Relaxed crystal structures

Sr3Ta2O7 (I4/mmm), relaxed in PBEsol:
{"group": "I4/mmm", "cell": {"a": 4.004, "c": 20.599}, "sites": [["Sr", "2a", 0, 0, 0], ["Sr", "4e", 0, 0, 0.1863], ["Ta", "4e", 0, 0, 0.4021], ["O", "2b", 0, 0, 0.5], ["O", "4e", 0, 0, 0.3024], ["O", "8g", 0, 0.5, 0.0972]]}

TaWO5 (C2/c), relaxed in r2SCAN:
{"group": "C2/c", "cell": {"a": 8.397, "b": 6.283, "c": 7.064, "beta": 114.52}, "sites": [["Ta", "4e", 0, 0.4705, 0.25], ["W", "4a", 0, 0, 0], ["O", "4e", 0, 0.1454, 0.25], ["O", "8f", 0.0147, 0.3156, 0.9558], ["O", "8f", 0.2435, 0.0278, 0.6304]]}

TaWO5 (P-1), relaxed in r2SCAN:
{"group": "P-1", "cell": {"a": 6.815, "b": 4.894, "c": 5.45, "alpha": 91.58, "beta": 102.61, "gamma": 109.67}, "sites": [["W", "2i", 0.3219, 0.4182, 0.3097], ["Ta", "2i", 0.2504, 0.8767, 0.8002], ["O", "2i", 0.0255, 0.1249, 0.2543], ["O", "2i", 0.2269, 0.5621, 0.9975], ["O", "2i", 0.2277, 0.6601, 0.4909], ["O", "2i", 0.6025, 0.7486, 0.3517], ["O", "2i", 0.5943, 0.8543, 0.8658]]}
